Relaxed crystal structures

TlSbF6 (R-3m), relaxed in HSE06:
{"group": "R-3m", "cell": {"a": 7.924, "c": 8.095}, "sites": [["Tl", "3a", 0, 0, 0], ["Sb", "3b", 0, 0, 0.5], ["F", "18h", 0.1114, 0.8886, 0.6374]]}

TlBiF6 (R-3m), relaxed in HSE06:
{"group": "R-3m", "cell": {"a": 8.008, "c": 8.226}, "sites": [["Tl", "3a", 0, 0, 0], ["Bi", "3b", 0, 0, 0.5], ["F", "18h", 0.1156, 0.8844, 0.6439]]}

TlTaF6 (R-3m), relaxed in HSE06:
{"group": "R-3m", "cell": {"a": 7.907, "c": 8.254}, "sites": [["Tl", "3a", 0, 0, 0], ["Ta", "3b", 0, 0, 0.5], ["F", "18h", 0.1126, 0.8874, 0.6353]]}

BaPtF6 (R-3m), relaxed in HSE06:
{"group": "R-3m", "cell": {"a": 7.546, "c": 7.304}, "sites": [["Ba", "3a", 0, 0, 0], ["Pt", "3b", 0, 0, 0.5], ["F", "18h", 0.1157, 0.8843, 0.6646]]}

BaPbF6 (R-3m), relaxed in HSE06:
{"group": "R-3m", "cell": {"a": 7.656, "c": 7.65}, "sites": [["Ba", "3a", 0, 0, 0], ["Pb", "3b", 0, 0, 0.5], ["F", "18h", 0.1203, 0.8797, 0.6707]]}

PbHfF6 (R-3m), relaxed in HSE06:
{"group": "R-3m", "cell": {"a": 7.379, "c": 7.529}, "sites": [["Pb", "3a", 0, 0, 0], ["Hf", "3b", 0, 0, 0.5], ["F", "18h", 0.1232, 0.8768, 0.6639]]}

HgPtF6 (R-3m), relaxed in HSE06:
{"group": "R-3m", "cell": {"a": 8.667, "c": 6.307}, "sites": [["Hg", "3a", 0, 0, 0], ["Pt", "3b", 0, 0, 0.5], ["F", "18h", 0.0966, 0.9034, 0.7017]]}

CaPtF6 (R-3m), relaxed in HSE06:
{"group": "R-3m", "cell": {"a": 7.126, "c": 6.937}, "sites": [["Ca", "3a", 0, 0, 0], ["Pt", "3b", 0, 0, 0.5], ["F", "18h", 0.1192, 0.8808, 0.6788]]}

TlAuF6 (R-3m), relaxed in HSE06:
{"group": "R-3m", "cell": {"a": 7.894, "c": 7.902}, "sites": [["Tl", "3a", 0, 0, 0], ["Au", "3b", 0, 0, 0.5], ["F", "18h", 0.1117, 0.8883, 0.6423]]}
